Relaxed structures: Fm-3m ZrO2(111) on R-3m KTbS2(0001)

8 cells of ZrO2(111) on 6 of KTbS2(0001), with [10-1] along [1-100]; the film is strained by −2.6% and −2.6% in the plane and +3.1% along its normal. The learned potential PET-MAD placed the film on the substrate, for up to three pairs of terminations. DFT then relaxed up to 6 Å on each side of the interface, with the rest of the substrate held and the rest of the film rigid, and the same atoms of each slab alone.

The interface (18 K, 112 O, 36 S, 18 Tb and 56 Zr atoms), relaxed in r2SCAN+rVV10:
240
Lattice="-6.0574 -3.4972 0 6.0574 -10.4917 0 0 0 57.6" pbc="T T F"
K 1.992 -10.509 6.984
K -0.027 -7.011 6.984
K -2.046 -3.514 6.984
S 2.008 -8.165 8.818
S -0.011 -4.668 8.818
S -2.03 -1.171 8.818
S 0.006 -11.652 8.857
S -2.013 -8.155 8.857
S -4.032 -4.658 8.857
Tb -0.022 -9.338 10.339
Tb 4.054 -9.319 10.29
Tb -2.041 -5.841 10.339
Tb 2.035 -5.822 10.29
Tb -4.061 -2.344 10.339
Tb 0.015 -2.325 10.29
S 2.035 -10.481 11.799
S 6.04 -10.5 11.801
S 0.015 -6.984 11.799
S 4.021 -7.003 11.801
S -2.004 -3.486 11.799
S 2.002 -3.506 11.801
K 0 -11.657 13.929
K -2.019 -8.16 13.929
K 2.019 -8.16 13.929
K -4.038 -4.663 13.929
K 0 -4.663 13.929
K -2.019 -1.166 13.929
S 0 -9.326 16.078
S 4.038 -9.326 16.078
S -2.019 -5.829 16.078
S 2.019 -5.829 16.078
S -4.038 -2.332 16.078
S 0 -2.332 16.078
Tb 2.019 -10.492 17.567
Tb 0 -6.995 17.567
Tb 4.038 -6.994 17.567
Tb -2.019 -3.497 17.567
Tb 2.019 -3.497 17.567
Tb 0 0 17.567
S 0 -11.657 19.056
S -2.019 -8.16 19.056
S 2.019 -8.16 19.056
S -4.038 -4.663 19.056
S 0 -4.663 19.056
S -2.019 -1.166 19.056
K 0 -9.326 21.205
K 4.038 -9.326 21.205
K -2.019 -5.829 21.205
K 2.019 -5.829 21.205
K -4.038 -2.332 21.205
K 0 -2.332 21.205
S -2.006 -10.487 23.337
S 2.005 -10.501 23.337
S -4.029 -6.988 23.339
S -0.014 -7.002 23.335
S -6.05 -3.494 23.341
S -2.037 -3.508 23.339
Tb 2.035 -8.152 24.815
Tb 0.014 -4.653 24.818
Tb -2.006 -1.161 24.822
Tb -0.021 -11.669 24.858
Tb -2.037 -8.174 24.853
Tb -4.067 -4.679 24.861
S 0.007 -9.321 26.33
S 4.033 -9.328 26.307
S -2.018 -5.83 26.325
S 2.019 -5.83 26.294
S -4.04 -2.332 26.319
S -0.014 -2.342 26.319
K 2.051 -10.488 28.172
K 0.02 -6.969 28.157
K -2.046 -3.514 28.185
O 2.208 -9.253 30.832
O -0.799 -7.483 30.832
O -0.842 -4.003 30.818
O -3.823 -2.239 30.83
O -0.812 -10.984 30.874
O 2.193 -5.754 30.855
O -3.835 -5.717 30.862
O -0.834 -0.492 30.876
Zr 1.19 -10.986 31.749
Zr -1.831 -9.245 31.679
Zr 4.238 -9.236 31.687
Zr 1.207 -7.483 31.738
Zr -1.837 -5.735 31.719
Zr -4.856 -3.996 31.682
Zr 1.204 -3.994 31.68
Zr -1.832 -2.227 31.742
O 0.207 -12.737 32.471
O 3.206 -10.983 32.491
O 0.192 -9.232 32.479
O -2.838 -7.496 32.452
O 3.218 -7.493 32.471
O 0.186 -5.729 32.478
O -2.835 -3.979 32.489
O 0.191 -2.259 32.459
O 1.192 -10.983 33.92
O -1.83 -9.236 33.894
O 4.237 -9.236 33.897
O 1.2 -7.484 33.909
O -1.835 -5.747 33.902
O -4.865 -4.001 33.896
O 1.208 -3.988 33.898
O -1.82 -2.233 33.915
Zr 0.189 -12.741 34.698
Zr 3.222 -10.979 34.705
Zr 0.183 -9.234 34.704
Zr -2.84 -7.493 34.693
Zr 3.225 -7.487 34.697
Zr 0.191 -5.734 34.699
Zr -2.843 -3.993 34.699
Zr 0.198 -2.244 34.695
O -0.823 -10.984 35.47
O 2.212 -9.233 35.465
O -0.82 -7.487 35.467
O -3.846 -5.738 35.47
O 2.21 -5.74 35.467
O -0.82 -3.995 35.462
O -3.847 -2.246 35.462
O -0.818 -0.492 35.473
O 0.191 -12.734 36.952
O 3.22 -10.986 36.952
O 0.191 -9.237 36.952
O -2.838 -7.488 36.952
O 3.22 -7.488 36.952
O 0.191 -5.74 36.952
O -2.838 -3.991 36.952
O 0.191 -2.243 36.952
Zr -0.818 -10.986 37.727
Zr 2.21 -9.237 37.727
Zr -0.818 -7.489 37.727
Zr -3.847 -5.74 37.727
Zr 2.21 -5.74 37.727
Zr -0.818 -3.992 37.727
Zr -3.847 -2.243 37.727
Zr -0.818 -0.494 37.727
O 1.2 -10.986 38.501
O -1.828 -9.238 38.501
O 4.229 -9.238 38.501
O 1.201 -7.489 38.501
O -1.828 -5.74 38.501
O -4.857 -3.992 38.501
O 1.2 -3.992 38.501
O -1.828 -2.243 38.501
O -0.819 -10.986 39.977
O 2.21 -9.237 39.977
O -0.819 -7.488 39.977
O -3.847 -5.74 39.977
O 2.21 -5.74 39.977
O -0.819 -3.991 39.977
O -3.847 -2.243 39.977
O -0.819 -0.494 39.977
Zr 1.201 -10.986 40.752
Zr -1.828 -9.237 40.752
Zr 4.229 -9.237 40.752
Zr 1.201 -7.489 40.752
Zr -1.828 -5.74 40.752
Zr -4.856 -3.992 40.752
Zr 1.201 -3.992 40.752
Zr -1.828 -2.243 40.752
O 0.191 -12.735 41.526
O 3.22 -10.986 41.526
O 0.191 -9.238 41.526
O -2.838 -7.489 41.526
O 3.22 -7.489 41.526
O 0.191 -5.74 41.526
O -2.838 -3.992 41.526
O 0.191 -2.243 41.526
O 1.2 -10.986 43.003
O -1.828 -9.237 43.003
O 4.229 -9.237 43.003
O 1.2 -7.488 43.003
O -1.828 -5.74 43.003
O -4.857 -3.991 43.003
O 1.2 -3.991 43.003
O -1.828 -2.243 43.003
Zr 0.191 -12.735 43.778
Zr 3.22 -10.986 43.778
Zr 0.191 -9.237 43.778
Zr -2.837 -7.489 43.778
Zr 3.22 -7.489 43.778
Zr 0.191 -5.74 43.778
Zr -2.837 -3.992 43.778
Zr 0.191 -2.243 43.778
O -0.819 -10.986 44.552
O 2.21 -9.238 44.552
O -0.819 -7.489 44.552
O -3.847 -5.74 44.552
O 2.21 -5.74 44.552
O -0.819 -3.992 44.552
O -3.847 -2.243 44.552
O -0.819 -0.495 44.552
O 0.194 -12.736 46.023
O 3.223 -10.988 46.023
O 0.194 -9.239 46.023
O -2.835 -7.49 46.023
O 3.223 -7.49 46.023
O 0.194 -5.742 46.023
O -2.835 -3.993 46.023
O 0.194 -2.245 46.023
Zr -0.819 -10.988 46.795
Zr 2.21 -9.24 46.795
Zr -0.819 -7.491 46.795
Zr -3.848 -5.743 46.795
Zr 2.21 -5.742 46.795
Zr -0.819 -3.994 46.795
Zr -3.848 -2.245 46.795
Zr -0.819 -0.497 46.795
O 1.204 -10.988 47.577
O -1.825 -9.24 47.577
O 4.232 -9.24 47.577
O 1.204 -7.491 47.577
O -1.825 -5.742 47.577
O -4.854 -3.994 47.577
O 1.204 -3.994 47.577
O -1.825 -2.245 47.577
O -0.816 -10.987 48.999
O 2.213 -9.238 48.999
O -0.816 -7.49 48.999
O -3.845 -5.741 48.999
O 2.213 -5.741 48.999
O -0.816 -3.993 48.999
O -3.845 -2.244 48.999
O -0.816 -0.495 48.999
Zr 1.201 -10.991 49.781
Zr -1.827 -9.242 49.781
Zr 4.23 -9.242 49.781
Zr 1.201 -7.494 49.781
Zr -1.827 -5.745 49.781
Zr -4.856 -3.997 49.781
Zr 1.201 -3.997 49.781
Zr -1.827 -2.248 49.781
O 0.194 -12.734 50.627
O 3.223 -10.986 50.627
O 0.194 -9.237 50.627
O -2.834 -7.488 50.627
O 3.223 -7.488 50.627
O 0.194 -5.74 50.627
O -2.834 -3.991 50.627
O 0.194 -2.243 50.627

The strained slab of Fm-3m ZrO2(111) alone (112 O and 56 Zr atoms), relaxed in r2SCAN+rVV10:
168
Lattice="-6.0574 -3.4972 0 6.0574 -10.4917 0 0 0 33.6" pbc="T T F"
O -0.824 -10.985 6.913
O 2.208 -9.233 6.915
O -0.82 -7.487 6.918
O -3.849 -5.735 6.915
O 2.207 -5.742 6.914
O -0.824 -3.991 6.913
O -3.85 -2.245 6.914
O -0.82 -0.492 6.917
Zr 1.196 -10.985 7.758
Zr -1.832 -9.237 7.756
Zr 4.225 -9.236 7.756
Zr 1.198 -7.487 7.755
Zr -1.832 -5.738 7.756
Zr -4.861 -3.99 7.755
Zr 1.196 -3.991 7.758
Zr -1.833 -2.243 7.757
O 0.189 -12.73 8.535
O 3.214 -10.985 8.532
O 0.188 -9.239 8.534
O -2.844 -7.488 8.532
O 3.218 -7.487 8.537
O 0.189 -5.735 8.535
O -2.84 -3.989 8.538
O 0.188 -2.245 8.533
O 1.198 -10.984 9.962
O -1.831 -9.233 9.96
O 4.226 -9.238 9.959
O 1.195 -7.487 9.958
O -1.831 -5.741 9.959
O -4.862 -3.99 9.958
O 1.198 -3.989 9.963
O -1.831 -2.238 9.96
Zr 0.187 -12.733 10.742
Zr 3.217 -10.984 10.742
Zr 0.188 -9.235 10.742
Zr -2.841 -7.487 10.742
Zr 3.216 -7.487 10.742
Zr 0.187 -5.739 10.742
Zr -2.841 -3.99 10.742
Zr 0.188 -2.241 10.742
O -0.823 -10.985 11.52
O 2.207 -9.234 11.521
O -0.821 -7.487 11.523
O -3.85 -5.737 11.521
O 2.207 -5.74 11.52
O -0.823 -3.99 11.52
O -3.85 -2.243 11.52
O -0.821 -0.492 11.523
O 0.188 -12.732 13
O 3.216 -10.984 13
O 0.188 -9.235 13
O -2.841 -7.486 13
O 3.216 -7.486 13
O 0.188 -5.738 13
O -2.841 -3.989 13
O 0.188 -2.24 13
Zr -0.822 -10.984 13.775
Zr 2.207 -9.235 13.775
Zr -0.822 -7.487 13.775
Zr -3.85 -5.738 13.775
Zr 2.207 -5.738 13.775
Zr -0.822 -3.99 13.775
Zr -3.85 -2.241 13.775
Zr -0.822 -0.492 13.775
O 1.197 -10.984 14.55
O -1.831 -9.236 14.55
O 4.226 -9.236 14.55
O 1.197 -7.487 14.55
O -1.831 -5.738 14.55
O -4.86 -3.99 14.55
O 1.197 -3.99 14.55
O -1.831 -2.241 14.55
O -0.822 -10.984 16.026
O 2.207 -9.235 16.026
O -0.822 -7.486 16.026
O -3.851 -5.738 16.026
O 2.207 -5.738 16.026
O -0.822 -3.989 16.026
O -3.851 -2.241 16.026
O -0.822 -0.492 16.026
Zr 1.198 -10.984 16.801
Zr -1.831 -9.235 16.801
Zr 4.226 -9.235 16.801
Zr 1.198 -7.487 16.801
Zr -1.831 -5.738 16.801
Zr -4.86 -3.99 16.801
Zr 1.198 -3.99 16.801
Zr -1.831 -2.241 16.801
O 0.188 -12.733 17.575
O 3.216 -10.984 17.575
O 0.188 -9.236 17.575
O -2.841 -7.487 17.575
O 3.216 -7.487 17.575
O 0.188 -5.738 17.575
O -2.841 -3.99 17.575
O 0.188 -2.241 17.575
O 1.197 -10.984 19.051
O -1.832 -9.235 19.051
O 4.226 -9.235 19.051
O 1.197 -7.486 19.051
O -1.832 -5.738 19.051
O -4.86 -3.989 19.051
O 1.197 -3.989 19.051
O -1.832 -2.241 19.051
Zr 0.188 -12.733 19.826
Zr 3.217 -10.984 19.826
Zr 0.188 -9.235 19.826
Zr -2.841 -7.487 19.826
Zr 3.217 -7.487 19.826
Zr 0.188 -5.738 19.826
Zr -2.841 -3.99 19.826
Zr 0.188 -2.241 19.826
O -0.822 -10.984 20.601
O 2.207 -9.236 20.601
O -0.822 -7.487 20.601
O -3.851 -5.738 20.601
O 2.207 -5.738 20.601
O -0.822 -3.99 20.601
O -3.851 -2.241 20.601
O -0.822 -0.493 20.601
O 0.191 -12.734 22.072
O 3.219 -10.986 22.072
O 0.191 -9.237 22.072
O -2.838 -7.488 22.072
O 3.219 -7.488 22.072
O 0.191 -5.74 22.072
O -2.838 -3.991 22.072
O 0.191 -2.243 22.072
Zr -0.822 -10.986 22.844
Zr 2.207 -9.238 22.844
Zr -0.822 -7.489 22.844
Zr -3.851 -5.741 22.844
Zr 2.206 -5.74 22.844
Zr -0.822 -3.992 22.844
Zr -3.851 -2.243 22.844
Zr -0.822 -0.495 22.844
O 1.2 -10.986 23.625
O -1.828 -9.238 23.625
O 4.229 -9.238 23.625
O 1.2 -7.489 23.625
O -1.828 -5.74 23.625
O -4.857 -3.992 23.625
O 1.2 -3.992 23.625
O -1.828 -2.243 23.625
O -0.819 -10.985 25.048
O 2.209 -9.236 25.048
O -0.819 -7.488 25.048
O -3.848 -5.739 25.048
O 2.209 -5.739 25.048
O -0.819 -3.991 25.048
O -3.848 -2.242 25.048
O -0.819 -0.493 25.048
Zr 1.198 -10.989 25.83
Zr -1.831 -9.241 25.83
Zr 4.226 -9.241 25.83
Zr 1.198 -7.492 25.83
Zr -1.831 -5.743 25.83
Zr -4.859 -3.995 25.83
Zr 1.198 -3.995 25.83
Zr -1.831 -2.246 25.83
O 0.191 -12.732 26.675
O 3.22 -10.984 26.675
O 0.191 -9.235 26.675
O -2.838 -7.486 26.675
O 3.22 -7.486 26.675
O 0.191 -5.738 26.675
O -2.838 -3.989 26.675
O 0.191 -2.241 26.675
